Relaxed structures from a DFT study of a free-standing 0.96 nm diameter [100] nanowire of IrAl (Pm-3m); 16 atoms per repeat

They can include metastable forms, forms that only their symmetry keeps from distorting, and reference structures, such as a clean host or a free molecule. Many lattices were held, and may come from another functional.

A wire (8 Al and 8 Ir atoms), relaxed in PBEsol:
16
Lattice="2.994 0 0 0 20 0 0 -10 17.3205" pbc="T F F"
Ir 0 5 4.411
Al 1.497 3.426 5.615
Al 1.497 6.574 5.615
Ir 0 2.111 7.139
Ir 0 7.889 7.139
Ir 0 5 7.203
Al 1.497 0.763 8.66
Al 1.497 3.511 8.66
Al 1.497 6.489 8.66
Al 1.497 9.237 8.66
Ir 0 5 10.118
Ir 0 2.111 10.181
Ir 0 7.889 10.181
Al 1.497 3.426 11.705
Al 1.497 6.574 11.705
Ir 0 5 12.909

A wire (8 Al and 8 Ir atoms), relaxed in r2SCAN:
16
Lattice="2.994 0 0 0 20 0 0 -10 17.3205" pbc="T F F"
Ir 0 5 4.393
Al 1.497 3.443 5.62
Al 1.497 6.557 5.62
Ir 0 2.108 7.131
Ir 0 7.892 7.131
Ir 0 5 7.204
Al 1.497 0.771 8.66
Al 1.497 3.503 8.66
Al 1.497 6.497 8.66
Al 1.497 9.229 8.66
Ir 0 5 10.117
Ir 0 2.108 10.189
Ir 0 7.892 10.189
Al 1.497 3.443 11.701
Al 1.497 6.557 11.701
Ir 0 5 12.927
